Relaxed structures from a DFT study of an adatom of Sc on free-standing monolayer h-BN

They can include metastable forms and reference structures, such as a clean host or a free molecule. Learned potentials proposed many of the starting structures, and made any amorphous part.

A slab (B81N81Sc, charge +2, net moment 1 μB), relaxed in r2SCAN+rVV10:
163
Lattice="22.4948 0 0 -11.2474 19.4811 0 0 0 16" pbc="T T F"
N 9.998 5.772 6.946
N 12.496 5.772 6.941
N 14.995 5.772 6.946
B -3.751 6.498 6.948
B 11.245 6.492 6.939
B 13.743 6.495 6.936
B 16.242 6.497 6.94
N -3.749 7.935 6.931
N -1.248 7.935 6.948
N 11.247 7.935 6.94
N 13.746 7.936 6.928
N 16.246 7.936 6.925
B -5 8.659 6.922
B -2.499 8.66 6.933
B 12.496 8.653 6.934
B 14.995 8.657 6.923
N -4.999 10.101 6.918
N -2.499 10.1 6.926
N 0.002 10.101 6.945
N 12.497 10.099 6.942
N 14.996 10.1 6.923
B -6.248 10.821 6.921
B -3.749 10.823 6.921
B -1.249 10.823 6.934
B 13.748 10.816 6.936
N -6.25 12.266 6.928
N -3.749 12.266 6.925
N -1.248 12.266 6.938
N 13.746 12.265 6.949
B -7.495 12.983 6.942
B -4.997 12.987 6.93
B -2.499 12.987 6.933
N -5 14.432 6.944
N -2.499 14.432 6.944
B -3.747 15.153 6.948
B 5.01 0.005 7.018
B 7.502 0.004 6.979
B 9.995 0.003 6.972
B 12.487 0.005 6.998
N 5.002 1.445 7.021
N 7.499 1.444 6.979
N 9.997 1.444 6.968
N 12.495 1.445 6.99
N 14.994 1.445 7.039
B 3.763 2.172 7.044
B 6.255 2.169 6.993
B 8.749 2.167 6.967
B 11.242 2.169 6.969
B 13.734 2.172 6.998
B 16.228 2.178 7.039
B 18.732 2.187 7.041
N -1.247 3.607 7.035
N 3.752 3.608 7.023
N 6.251 3.608 6.985
N 8.748 3.608 6.961
N 11.246 3.608 6.958
N 13.745 3.609 6.974
N 16.244 3.608 6.996
N 18.744 3.608 7.005
B -2.499 4.34 6.995
B 0.01 4.34 7.026
B 2.51 4.335 7.022
B 5.006 4.332 6.994
B 7.501 4.33 6.966
B 9.996 4.33 6.952
B 12.491 4.332 6.955
B 14.987 4.336 6.969
B 17.487 4.34 6.984
N -2.499 5.77 6.967
N 0.003 5.771 6.992
N 2.502 5.772 6.995
N 5.001 5.772 6.98
N 7.499 5.772 6.961
N 17.495 5.771 6.955
B -1.247 6.498 6.967
B 1.256 6.497 6.983
B 3.754 6.494 6.981
B 6.252 6.492 6.968
B 8.749 6.491 6.952
N 1.252 7.936 6.965
N 3.751 7.936 6.972
N 6.25 7.935 6.968
N 8.749 7.935 6.956
B 0.002 8.659 6.951
B 2.502 8.657 6.966
B 5.001 8.653 6.973
B 7.499 8.65 6.968
B 9.998 8.65 6.953
N 2.501 10.1 6.967
N 5 10.099 6.983
N 7.499 10.098 6.987
N 9.998 10.098 6.97
B 1.25 10.821 6.957
B 3.749 10.816 6.981
B 6.249 10.81 6.997
B 8.749 10.807 6.995
B 11.249 10.81 6.964
N 1.252 12.266 6.964
N 3.751 12.264 6.997
N 6.25 12.262 7.027
N 8.749 12.261 7.034
N 11.247 12.263 6.989
B -0.001 12.987 6.953
B 2.497 12.983 6.985
B 4.995 12.973 7.023
B 10 12.964 7.03
B 12.502 12.973 6.976
N -7.5 14.432 6.96
N 0.002 14.432 6.963
N 2.502 14.431 6.999
N 5.001 14.428 7.047
N 12.496 14.429 6.995
B -8.738 15.146 6.986
B 3.74 15.146 7.027
B 11.259 15.126 7.027
B -6.243 15.152 6.961
B -1.251 15.153 6.956
B 1.245 15.152 6.985
N -8.747 16.597 7.025
N -6.248 16.597 6.986
N -3.749 16.597 6.962
N -1.249 16.597 6.966
N 1.25 16.597 6.997
N 3.749 16.597 7.048
N 11.252 16.593 7.041
B -7.484 17.32 7.019
B -4.992 17.319 6.979
B -2.499 17.319 6.964
B -0.005 17.319 6.981
B 2.486 17.32 7.024
N -7.496 18.762 7.046
N -4.997 18.761 6.991
N -2.499 18.761 6.97
N -0.001 18.761 6.983
N 2.498 18.762 7.029
B 2.522 0.01 7.093
B 14.976 0.01 7.057
B 17.458 0.023 7.142
B 19.991 0.048 7.111
N 2.504 1.445 7.093
N 17.495 1.444 7.092
N 19.997 1.451 7.058
B -1.235 2.187 7.078
B 1.269 2.178 7.098
N 1.253 3.608 7.052
B 7.497 12.964 7.053
N 7.5 14.427 7.107
N 9.998 14.427 7.077
B 6.238 15.127 7.076
B 8.75 15.108 7.133
N 6.245 16.592 7.087
B -9.97 17.319 7.065
B 4.972 17.319 7.077
B 7.463 17.297 7.068
B 10.036 17.291 7.068
N -9.996 18.761 7.146
N 4.997 18.762 7.112
B 0.04 0.023 7.204
N 0.002 1.443 7.155
N 8.75 16.604 7.214
N 7.505 18.754 7.224
N 9.989 18.749 7.303
Sc 8.747 18.031 9.082

A slab (B81N81Sc, charge +2, net moment 1 μB), relaxed in r2SCAN+rVV10:
163
Lattice="22.4948 0 0 -11.2474 19.4811 0 0 0 16" pbc="T T F"
B 0.003 0.001 6.928
B 2.538 0.015 7.241
B 5.019 0.008 7.239
B 7.508 0.004 7.217
B 10.001 0.003 7.203
B 12.494 0.003 7.203
B 14.986 0.003 7.214
B 17.475 0.005 7.225
B 19.956 0.008 7.196
N 0.002 1.425 7.245
N 2.507 1.448 7.247
N 5.005 1.446 7.234
N 7.502 1.445 7.214
N 9.999 1.445 7.203
N 12.497 1.444 7.207
N 14.994 1.445 7.225
B 1.283 2.191 7.233
B 3.779 2.181 7.234
B 6.266 2.173 7.219
B 8.756 2.169 7.205
B 11.248 2.168 7.203
B 13.74 2.169 7.216
B 16.23 2.172 7.241
B 21.219 2.192 7.235
N 1.253 3.605 7.247
N 3.755 3.611 7.23
N 6.254 3.61 7.213
N 8.751 3.609 7.202
N 11.248 3.609 7.204
N 13.746 3.609 7.219
N 16.243 3.609 7.246
B 0.003 4.344 7.242
B 2.517 4.343 7.231
B 5.015 4.339 7.215
B 7.508 4.335 7.203
B 10.001 4.332 7.2
B 12.495 4.332 7.21
B 14.988 4.334 7.23
N -2.501 5.77 7.248
N 0.001 5.768 7.236
N 2.503 5.771 7.223
N 5.003 5.774 7.208
N 7.501 5.773 7.199
N 9.999 5.773 7.2
N 12.497 5.773 7.21
N 14.995 5.773 7.228
N 17.494 5.773 7.245
B -1.253 6.5 7.234
B 1.255 6.501 7.222
B 3.758 6.5 7.21
B 6.257 6.498 7.2
B 8.753 6.495 7.198
B 11.248 6.494 7.204
B 13.743 6.495 7.217
B 16.239 6.497 7.232
B 18.738 6.5 7.241
N -3.75 7.935 7.231
N -1.25 7.933 7.224
N 1.251 7.934 7.213
N 3.751 7.936 7.202
N 6.251 7.937 7.196
N 8.75 7.936 7.198
N 11.248 7.936 7.207
N 13.746 7.936 7.218
N 16.245 7.936 7.227
B -2.502 8.66 7.222
B 0 8.661 7.212
B 2.503 8.661 7.202
B 5.003 8.659 7.196
B 7.502 8.656 7.196
B 9.999 8.654 7.204
B 12.497 8.654 7.214
B 14.994 8.656 7.223
B 17.492 8.659 7.226
N -5 10.1 7.223
N -2.5 10.1 7.215
N 0 10.099 7.205
N 2.5 10.1 7.196
N 5 10.1 7.193
N 7.5 10.1 7.199
N 9.998 10.099 7.211
N 12.497 10.099 7.222
N 14.996 10.1 7.226
B -3.75 10.822 7.217
B -1.25 10.823 7.207
B 1.25 10.823 7.197
B 3.75 10.822 7.192
B 6.25 10.818 7.195
B 8.748 10.814 7.207
B 11.248 10.812 7.222
B 13.747 10.814 7.228
B 16.246 10.819 7.225
N -6.25 12.265 7.23
N -3.751 12.266 7.216
N -1.25 12.265 7.203
N 1.25 12.265 7.193
N 3.75 12.265 7.19
N 6.25 12.264 7.197
N 8.749 12.262 7.215
N 11.248 12.262 7.237
N 13.746 12.263 7.241
B -4.998 12.984 7.224
B -2.499 12.987 7.208
B 0 12.987 7.196
B 2.499 12.986 7.189
B 4.998 12.983 7.191
B 7.496 12.976 7.206
B 9.996 12.969 7.231
B 12.498 12.969 7.247
B 14.998 12.977 7.24
N -7.501 14.43 7.25
N -5.002 14.432 7.228
N -2.501 14.431 7.209
N 0 14.431 7.196
N 2.501 14.431 7.189
N 5.001 14.431 7.191
N 7.5 14.428 7.208
N 9.998 14.426 7.243
B -6.244 15.146 7.239
B 3.746 15.15 7.189
B 6.244 15.144 7.195
B 8.743 15.131 7.219
B -3.747 15.151 7.218
B -1.249 15.152 7.201
B 1.249 15.152 7.192
N -6.252 16.598 7.244
N -3.751 16.597 7.22
N -1.25 16.596 7.202
N 1.25 16.596 7.195
N 3.751 16.596 7.194
N 6.251 16.596 7.196
N 8.749 16.593 7.208
B -4.99 17.317 7.23
B -2.496 17.318 7.209
B 0 17.318 7.198
B 2.495 17.317 7.196
B 4.99 17.316 7.199
B 7.484 17.307 7.195
B 9.986 17.277 7.195
B 12.507 17.28 7.242
N -4.998 18.762 7.231
N -2.499 18.761 7.21
N 0 18.761 7.201
N 2.499 18.761 7.204
N 4.998 18.761 7.215
N 7.498 18.761 7.211
N 10.009 18.766 7.173
N 17.493 1.445 7.253
N 19.994 1.443 7.274
B 18.718 2.18 7.268
N -1.25 3.605 7.258
N 18.742 3.608 7.271
B 17.481 4.339 7.253
B 19.981 4.343 7.258
N 12.496 14.426 7.265
B 11.247 15.119 7.26
B 13.751 15.132 7.259
N -8.751 16.596 7.265
N 11.246 16.592 7.268
B -7.485 17.311 7.251
N -10.014 18.77 7.258
N -7.5 18.763 7.257
Sc 11.156 19.447 9.072

A slab (B81N81Sc, net moment 3 μB), relaxed in r2SCAN+rVV10:
163
Lattice="22.4948 0 0 -11.2474 19.4811 0 0 0 16" pbc="T T F"
N 0 1.461 6.949
N -8.732 16.586 6.94
N 8.732 16.585 6.947
B 0 0.023 6.986
B 2.509 0.005 6.983
B 5.002 0 6.977
B 7.5 0 6.988
B 9.998 0 6.997
B 12.497 0 6.999
B 14.995 0 6.994
B 17.493 0 6.986
B 19.987 0.005 6.992
N 2.501 1.446 6.973
N 5 1.443 6.984
N 7.499 1.443 6.994
N 9.998 1.443 7.002
N 12.497 1.443 7.004
N 14.996 1.443 7
N 17.495 1.443 6.993
N 19.995 1.446 6.981
B -1.251 2.174 6.964
B 1.251 2.174 6.96
B 3.751 2.167 6.978
B 6.25 2.165 6.991
B 8.749 2.165 7
B 11.248 2.165 7.005
B 13.746 2.165 7.004
B 16.245 2.165 6.998
B 18.744 2.167 6.987
N -1.251 3.614 6.966
N 1.251 3.614 6.962
N 3.75 3.609 6.978
N 6.249 3.608 6.994
N 8.749 3.608 7.004
N 11.248 3.608 7.008
N 13.747 3.608 7.007
N 16.246 3.608 7
N 18.745 3.609 6.986
B -2.501 4.333 6.979
B 0 4.334 6.966
B 2.502 4.333 6.973
B 5 4.33 6.988
B 7.499 4.329 7
B 9.998 4.329 7.007
B 12.497 4.329 7.008
B 14.996 4.329 7.004
B 17.495 4.33 6.994
N -2.5 5.775 6.983
N 0 5.776 6.974
N 2.501 5.775 6.979
N 5 5.773 6.99
N 7.499 5.772 7
N 9.998 5.772 7.006
N 12.497 5.772 7.007
N 14.996 5.772 7.003
N 17.496 5.773 6.995
B -3.75 6.495 6.99
B -1.25 6.496 6.981
B 1.25 6.496 6.979
B 3.75 6.495 6.986
B 6.249 6.494 6.996
B 8.748 6.493 7.003
B 11.248 6.493 7.006
B 13.747 6.493 7.004
B 16.246 6.494 6.999
N -3.749 7.937 6.991
N -1.25 7.938 6.986
N 1.25 7.938 6.984
N 3.75 7.937 6.989
N 6.249 7.936 6.995
N 8.748 7.936 7
N 11.248 7.936 7.002
N 13.747 7.936 7.001
N 16.246 7.937 6.997
B -4.999 8.658 6.993
B -2.499 8.659 6.989
B 0 8.659 6.986
B 2.5 8.659 6.988
B 4.999 8.658 6.991
B 7.499 8.657 6.995
B 9.998 8.657 6.999
B 12.497 8.657 6.999
B 14.997 8.657 6.996
N -4.998 10.101 6.989
N -2.499 10.101 6.99
N 0 10.102 6.989
N 2.499 10.101 6.989
N 4.998 10.1 6.989
N 7.498 10.1 6.99
N 9.998 10.1 6.992
N 12.497 10.1 6.992
N 14.997 10.1 6.989
B -6.248 10.821 6.985
B -3.748 10.822 6.988
B -1.249 10.823 6.99
B 1.25 10.823 6.99
B 3.749 10.822 6.988
B 6.248 10.821 6.986
B 8.748 10.821 6.987
B 11.248 10.821 6.989
B 13.747 10.821 6.986
N -6.246 12.263 6.977
N -3.748 12.265 6.984
N -1.249 12.265 6.989
N 1.249 12.265 6.99
N 3.748 12.265 6.985
N 6.247 12.263 6.979
N 8.747 12.264 6.977
N 11.248 12.264 6.982
N 13.748 12.264 6.975
B -7.496 12.983 6.97
B -4.997 12.986 6.977
B -2.498 12.987 6.986
B 0 12.987 6.99
B 2.499 12.987 6.987
B 4.997 12.986 6.979
B 7.496 12.984 6.972
B 9.997 12.984 6.976
B 12.498 12.984 6.975
N -7.493 14.426 6.957
N -4.996 14.428 6.97
N -2.498 14.43 6.984
N 0 14.43 6.99
N 2.498 14.43 6.986
N 4.996 14.428 6.974
N 7.493 14.426 6.961
N 9.996 14.428 6.97
N 12.499 14.428 6.967
B -8.74 15.146 6.953
B -6.244 15.149 6.96
B 6.244 15.149 6.965
B 8.741 15.146 6.958
B 11.248 15.141 6.98
B -3.747 15.151 6.977
B -1.249 15.152 6.988
B 1.249 15.152 6.99
B 3.747 15.151 6.98
N -6.242 16.593 6.958
N -3.746 16.594 6.978
N -1.249 16.595 6.99
N 1.249 16.595 6.992
N 3.746 16.594 6.982
N 6.242 16.593 6.964
N 11.248 16.594 6.978
B -9.978 17.305 6.98
B -7.489 17.313 6.954
B -4.994 17.316 6.971
B -2.497 17.317 6.986
B 0 17.317 6.994
B 2.498 17.317 6.99
B 4.995 17.316 6.978
B 7.489 17.313 6.963
B 9.978 17.305 6.986
N -9.997 18.76 6.981
N -7.495 18.759 6.97
N -4.997 18.759 6.977
N -2.498 18.76 6.991
N 0 18.76 6.997
N 2.499 18.76 6.995
N 4.997 18.759 6.985
N 7.496 18.759 6.98
N 9.997 18.76 6.988
Sc 11.254 18.03 9.06

A slab (B81N81Sc, net moment 3 μB), relaxed in r2SCAN+rVV10:
163
Lattice="22.4948 0 0 -11.2474 19.4811 0 0 0 16" pbc="T T F"
B 9.991 0.004 6.948
B 12.49 0.004 6.936
B 14.988 0.004 6.932
B 17.486 0.005 6.943
N 9.991 1.447 6.95
N 12.49 1.447 6.939
N 14.989 1.447 6.935
N 17.488 1.448 6.942
N -0.007 1.466 6.946
B -1.258 2.178 6.943
B 11.24 2.169 6.945
B 13.739 2.169 6.937
B 16.238 2.169 6.937
B 18.737 2.171 6.943
N -1.258 3.618 6.93
N 1.244 3.618 6.938
N 11.24 3.612 6.947
N 13.74 3.612 6.939
N 16.239 3.612 6.935
N 18.738 3.613 6.933
B -0.007 4.338 6.93
B 2.494 4.337 6.943
B 12.49 4.333 6.944
B 14.989 4.333 6.937
B 17.488 4.334 6.933
B 19.987 4.337 6.929
N -2.507 5.779 6.926
N -0.007 5.78 6.926
N 2.493 5.779 6.936
N 4.993 5.777 6.947
N 12.49 5.776 6.947
N 14.989 5.776 6.939
N 17.488 5.777 6.931
B -1.257 6.5 6.925
B 1.243 6.5 6.929
B 3.743 6.499 6.939
B 6.242 6.498 6.948
B 13.74 6.498 6.945
B 16.239 6.498 6.937
B 18.738 6.499 6.929
N -3.756 7.942 6.93
N -1.257 7.942 6.924
N 1.243 7.942 6.926
N 3.743 7.942 6.935
N 6.242 7.941 6.945
N 13.74 7.94 6.95
N 16.239 7.941 6.94
B -2.507 8.663 6.928
B -0.007 8.663 6.925
B 2.493 8.663 6.929
B 4.992 8.662 6.938
B 7.491 8.662 6.948
B 14.99 8.662 6.948
B 17.489 8.662 6.937
N -5.005 10.105 6.941
N -2.506 10.105 6.931
N -0.007 10.106 6.925
N 2.492 10.105 6.927
N 4.991 10.105 6.935
N 7.491 10.104 6.947
B -3.756 10.826 6.938
B -1.256 10.827 6.929
B 1.243 10.827 6.925
B 3.742 10.826 6.929
B 6.241 10.825 6.939
B 16.24 10.825 6.95
N -3.755 12.269 6.941
N -1.256 12.27 6.931
N 1.242 12.27 6.925
N 3.741 12.269 6.926
N 6.24 12.268 6.936
B -5.004 12.99 6.949
B -2.505 12.991 6.938
B -0.007 12.991 6.929
B 2.492 12.991 6.925
B 4.99 12.99 6.929
B 7.489 12.988 6.943
N -2.505 14.434 6.941
N -0.007 14.434 6.931
N 2.491 14.434 6.924
N 4.989 14.433 6.925
N 7.486 14.43 6.938
B -3.754 15.155 6.949
B -1.256 15.156 6.938
B 1.242 15.156 6.928
B 3.74 15.155 6.924
B 6.237 15.154 6.93
N -1.256 16.599 6.941
N 1.242 16.599 6.93
N 3.739 16.598 6.925
N 6.235 16.597 6.93
N 8.725 16.59 6.945
B -2.504 17.321 6.95
B -0.007 17.321 6.937
B 2.491 17.321 6.929
B 4.987 17.32 6.929
B 7.482 17.317 6.942
N -0.007 18.764 6.94
N 2.491 18.764 6.931
N 4.99 18.764 6.933
B -0.007 0.027 6.996
B 2.501 0.009 6.996
B 4.995 0.005 6.975
B 7.493 0.004 6.961
B 19.979 0.009 6.976
N 2.493 1.45 6.974
N 4.993 1.448 6.973
N 7.492 1.447 6.962
N 19.987 1.45 6.954
B 1.244 2.178 6.952
B 3.744 2.171 6.968
B 6.243 2.169 6.966
B 8.742 2.169 6.956
N 3.743 3.613 6.955
N 6.242 3.612 6.96
N 8.741 3.612 6.955
B 4.993 4.334 6.954
B 7.492 4.333 6.956
B 9.991 4.333 6.952
N 7.492 5.776 6.953
N 9.991 5.776 6.952
B 8.741 6.498 6.953
B 11.24 6.497 6.952
N 8.741 7.94 6.953
N 11.24 7.94 6.955
B 9.991 8.662 6.956
B 12.49 8.662 6.956
N 9.991 10.104 6.96
N 12.49 10.104 6.962
N 14.99 10.104 6.953
B 8.741 10.825 6.954
B 11.24 10.825 6.966
B 13.74 10.825 6.961
N -6.253 12.268 6.954
N 8.74 12.268 6.954
N 11.24 12.269 6.973
N 13.741 12.268 6.966
B 9.99 12.989 6.968
B 12.491 12.989 6.975
B 14.992 12.988 6.961
N -7.5 14.43 6.962
N -5.003 14.433 6.952
N 9.989 14.432 6.974
N 12.492 14.432 6.983
B -8.747 15.15 6.97
B 11.24 15.146 6.996
B -6.251 15.154 6.958
B 8.734 15.15 6.952
N -8.739 16.59 6.966
N -6.249 16.597 6.962
N -3.753 16.598 6.954
N 11.24 16.598 7.003
B -9.985 17.309 7.007
B -7.496 17.317 6.971
B -5.001 17.32 6.961
B 9.971 17.309 6.996
N -10.004 18.764 7.003
N -7.502 18.763 6.983
N -5.004 18.764 6.966
N -2.505 18.764 6.953
N 7.488 18.763 6.954
N 9.989 18.764 6.991
Sc 11.23 18.048 9.076

A slab (B81N81Sc, net moment 1 μB), relaxed in r2SCAN+rVV10:
163
Lattice="22.4948 0 0 -11.2474 19.4811 0 0 0 16" pbc="T T F"
B 7.499 -0.001 6.914
B 9.997 -0.001 6.914
B 12.496 -0.001 6.911
B 14.995 -0.001 6.902
B 17.493 -0.002 6.891
N 2.51 1.435 6.887
N 5.002 1.441 6.904
N 7.499 1.442 6.915
N 9.998 1.442 6.918
N 12.496 1.442 6.916
N 14.995 1.442 6.908
N 17.493 1.442 6.891
N 19.987 1.438 6.857
B 1.269 2.157 6.937
B 3.755 2.161 6.904
B 6.251 2.164 6.914
B 8.748 2.164 6.92
B 11.247 2.164 6.921
B 13.745 2.164 6.917
B 16.243 2.164 6.908
B 18.738 2.164 6.891
B 21.227 2.154 6.898
N 1.243 3.606 6.94
N 3.748 3.606 6.921
N 6.248 3.607 6.92
N 8.748 3.607 6.926
N 11.247 3.607 6.929
N 13.746 3.607 6.927
N 16.245 3.607 6.921
N 18.744 3.607 6.924
B 0.002 4.35 6.924
B 2.507 4.334 6.943
B 5 4.329 6.925
B 7.498 4.329 6.927
B 9.997 4.329 6.932
B 12.496 4.329 6.933
B 14.994 4.329 6.931
B 17.492 4.33 6.932
N -2.501 5.772 6.939
N -0.001 5.784 6.885
N 2.498 5.772 6.92
N 4.998 5.771 6.93
N 7.498 5.772 6.934
N 9.997 5.772 6.94
N 12.496 5.772 6.943
N 14.995 5.772 6.943
N 17.495 5.772 6.945
B -1.252 6.5 6.915
B 1.251 6.5 6.904
B 3.75 6.495 6.925
B 6.248 6.493 6.934
B 8.747 6.493 6.94
B 11.246 6.493 6.945
B 13.745 6.493 6.947
B 16.244 6.494 6.947
B 18.743 6.495 6.943
N -3.751 7.937 6.939
N -1.252 7.939 6.915
N 1.25 7.94 6.906
N 3.749 7.937 6.921
N 6.248 7.936 6.935
N 8.747 7.936 6.944
B -5.001 8.658 6.946
B -2.502 8.66 6.93
B -0.001 8.661 6.911
B 2.5 8.66 6.915
B 4.999 8.658 6.928
B 7.498 8.658 6.94
B 9.997 8.657 6.95
N -5 10.101 6.945
N -2.501 10.102 6.93
N -0.001 10.102 6.914
N 2.499 10.102 6.917
N 4.998 10.101 6.927
N 7.498 10.101 6.94
B -3.751 10.823 6.937
B -1.251 10.823 6.922
B 1.249 10.823 6.915
B 3.749 10.823 6.921
B 6.248 10.822 6.933
B 8.747 10.822 6.945
N -6.25 12.265 6.947
N -3.75 12.266 6.935
N -1.251 12.266 6.922
N 1.249 12.266 6.915
N 3.749 12.266 6.919
N 6.248 12.265 6.929
N 8.747 12.265 6.943
B -7.499 12.986 6.95
B -5 12.987 6.94
B -2.5 12.987 6.927
B -0.001 12.987 6.917
B 2.499 12.987 6.915
B 4.998 12.987 6.922
B 7.498 12.986 6.934
B 9.997 12.986 6.947
N -7.499 14.429 6.945
N -4.999 14.429 6.934
N -2.5 14.43 6.923
N -0.001 14.43 6.915
N 2.499 14.43 6.912
N 4.998 14.43 6.916
N 7.497 14.429 6.927
N 9.997 14.429 6.943
B 8.747 15.15 6.931
B 11.247 15.15 6.947
B -8.749 15.15 6.946
B -6.249 15.15 6.937
B -3.75 15.151 6.926
B -1.25 15.151 6.917
B 1.249 15.151 6.911
B 3.748 15.151 6.911
B 6.248 15.15 6.917
N -8.749 16.594 6.939
N -6.248 16.593 6.928
N -3.749 16.594 6.921
N -1.25 16.594 6.914
N 1.249 16.594 6.909
N 3.748 16.594 6.905
N 6.247 16.593 6.908
N 8.747 16.593 6.921
N 11.246 16.594 6.945
B -9.998 17.314 6.943
B -7.498 17.313 6.928
B -4.999 17.315 6.921
B -2.5 17.316 6.916
B -0.001 17.316 6.911
B 2.499 17.316 6.906
B 4.998 17.315 6.902
B 7.497 17.313 6.908
B 9.997 17.313 6.931
N -9.999 18.759 6.94
N -7.497 18.756 6.914
N -4.998 18.758 6.913
N -2.499 18.759 6.914
N 0 18.759 6.911
N 2.499 18.759 6.905
N 4.998 18.759 6.896
N 7.496 18.757 6.891
N 9.996 18.758 6.923
B -8.743 19.476 6.915
B -6.247 19.479 6.909
B 8.744 19.475 6.89
N -0.004 1.447 6.962
N -1.247 3.603 6.961
B 19.986 4.333 6.953
N 11.246 7.936 6.951
N 13.746 7.936 6.954
N 16.245 7.936 6.951
B 12.496 8.658 6.955
B 14.995 8.658 6.954
N 9.997 10.1 6.951
N 12.496 10.1 6.957
N 14.995 10.101 6.955
B -6.25 10.822 6.95
B 11.246 10.822 6.955
B 13.746 10.822 6.956
N 11.246 12.265 6.954
N 13.746 12.265 6.955
B 12.496 12.986 6.954
N 12.496 14.429 6.951
B 11.246 19.47 6.955
Sc 0.106 2.884 9.143

A slab (B81N81Sc, charge +1, net moment 2 μB), relaxed in r2SCAN+rVV10:
163
Lattice="22.4948 0 0 -11.2474 19.4811 0 0 0 16" pbc="T T F"
B 7.504 0.003 6.935
B 10 0.001 6.925
B 12.496 0.001 6.926
B 14.992 0.002 6.937
N 0.001 1.449 6.936
N 7.5 1.444 6.948
N 9.998 1.443 6.934
N 12.497 1.443 6.932
N 14.996 1.443 6.941
B -1.256 2.176 6.941
B 8.752 2.166 6.942
B 11.248 2.166 6.934
B 13.744 2.166 6.936
B 16.241 2.168 6.945
N -1.25 3.608 6.929
N 1.252 3.608 6.943
N 8.749 3.608 6.947
N 11.248 3.608 6.938
N 13.747 3.608 6.935
N 16.246 3.607 6.936
N 18.745 3.607 6.936
B -2.504 4.334 6.925
B 0 4.334 6.925
B 2.505 4.334 6.947
B 9.999 4.329 6.942
B 12.497 4.329 6.935
B 14.994 4.33 6.931
B 17.492 4.332 6.929
N -2.5 5.772 6.913
N 0 5.771 6.915
N 2.501 5.771 6.934
N 5 5.771 6.945
N 7.499 5.772 6.947
N 9.998 5.772 6.942
N 12.497 5.772 6.934
N 14.996 5.772 6.925
N 17.495 5.772 6.917
B -3.751 6.495 6.909
B -1.251 6.496 6.907
B 1.251 6.496 6.918
B 3.752 6.495 6.935
B 6.251 6.494 6.944
B 8.75 6.493 6.944
B 11.248 6.492 6.938
B 13.746 6.492 6.927
B 16.244 6.494 6.916
N -3.75 7.936 6.899
N -1.25 7.936 6.898
N 1.25 7.936 6.909
N 3.75 7.936 6.926
N 6.25 7.936 6.939
N 8.749 7.936 6.944
N 11.248 7.936 6.939
N 13.747 7.936 6.923
N 16.246 7.936 6.908
B -5 8.657 6.898
B -2.5 8.658 6.893
B 0 8.659 6.898
B 2.501 8.658 6.914
B 5 8.657 6.93
B 7.499 8.656 6.941
B 9.998 8.654 6.943
B 12.497 8.654 6.931
B 14.996 8.656 6.912
N -4.999 10.101 6.891
N -2.5 10.101 6.885
N 0 10.101 6.892
N 2.5 10.101 6.908
N 5 10.1 6.926
N 7.499 10.1 6.942
N 9.998 10.1 6.949
N 12.497 10.1 6.934
N 14.996 10.1 6.908
B -6.248 10.819 6.896
B -3.749 10.822 6.884
B -1.25 10.823 6.885
B 1.25 10.822 6.897
B 3.749 10.822 6.915
B 6.249 10.819 6.934
B 8.748 10.817 6.948
B 11.248 10.815 6.948
B 13.747 10.816 6.92
N -6.249 12.265 6.891
N -3.75 12.266 6.879
N -1.25 12.266 6.882
N 1.25 12.266 6.895
N 3.75 12.266 6.913
N 6.25 12.265 6.934
N 13.746 12.264 6.921
B -7.496 12.98 6.903
B -4.998 12.985 6.882
B -2.499 12.987 6.88
B 0 12.987 6.888
B 2.499 12.987 6.903
B 4.998 12.985 6.922
B 7.496 12.98 6.946
B 12.498 12.975 6.948
N -7.499 14.429 6.898
N -5 14.431 6.882
N -2.5 14.431 6.884
N 0 14.431 6.892
N 2.5 14.431 6.906
N 5 14.43 6.923
N 7.499 14.428 6.947
B -8.742 15.138 6.913
B -6.244 15.149 6.89
B 6.244 15.149 6.933
B -3.747 15.152 6.887
B -1.249 15.152 6.891
B 1.249 15.152 6.901
B 3.747 15.151 6.916
N -8.745 16.593 6.894
N -6.248 16.596 6.905
N -3.749 16.596 6.901
N -1.25 16.596 6.901
N 1.25 16.595 6.909
N 3.749 16.596 6.924
N 6.247 16.595 6.94
N 8.742 16.59 6.95
B -9.974 17.301 6.927
B -7.484 17.318 6.922
B -4.992 17.318 6.914
B -2.496 17.318 6.907
B 0 17.317 6.909
B 2.497 17.317 6.92
B 4.992 17.317 6.936
N -4.998 18.761 6.936
N -2.499 18.76 6.922
N 0 18.76 6.92
N 2.499 18.76 6.928
N 4.999 18.76 6.946
B -0.005 0.028 6.973
B 2.521 0.011 7.029
B 5.01 0.005 6.963
B 17.487 0.004 6.962
B 19.976 0.011 7.004
N 2.5 1.441 7.003
N 5.001 1.443 6.976
N 17.496 1.443 6.96
N 19.996 1.442 6.974
B 1.257 2.176 6.959
B 3.759 2.17 6.98
B 6.255 2.168 6.961
B 18.737 2.171 6.955
N 3.751 3.607 6.962
N 6.25 3.608 6.958
B 5.004 4.332 6.955
B 7.502 4.33 6.95
N 8.749 12.265 6.956
N 11.248 12.264 6.962
B 9.997 12.976 6.971
N 10 14.431 6.996
N 12.497 14.43 6.963
B 8.741 15.14 6.962
B 11.249 15.128 7.016
B 7.485 17.315 6.954
B 9.972 17.305 6.988
N -7.498 18.76 6.978
N 7.499 18.76 6.983
N 10.006 18.756 7.046
N 11.252 16.604 7.07
N -10.005 18.751 7.085
Sc 11.303 18.021 9.121
